Relaxed crystal structures

BN (P63/mmc), relaxed in r2SCAN+D4:
{"group": "P6_3/mmc", "cell": {"a": 2.498, "c": 7.077}, "sites": [["B", "2c", "1/3", "2/3", 0.25], ["N", "2b", 0, 0, 0.25]]}

BN (P-6m2), relaxed in r2SCAN+D4:
{"group": "P-6m2", "cell": {"a": 2.498, "c": 6.583}, "sites": [["B", "1a", 0, 0, 0], ["N", "1c", "1/3", "2/3", 0], ["B", "1d", "1/3", "2/3", 0.5], ["N", "1f", "2/3", "1/3", 0.5]]}

BN (P3112), relaxed in r2SCAN+D4:
{"group": "P3_112", "cell": {"a": 2.498, "c": 9.992}, "sites": [["B", "3a", 0.1667, 0.8333, "1/3"], ["N", "3a", 0.5, 0.5, "1/3"]]}

AlB2N3 (P-62m), relaxed in r2SCAN+D4:
{"group": "P-62m", "cell": {"a": 4.669, "c": 3.774}, "sites": [["Al", "1a", 0, 0, 0], ["B", "2c", "1/3", "2/3", 0], ["N", "3f", 0.3805, 0, 0]]}
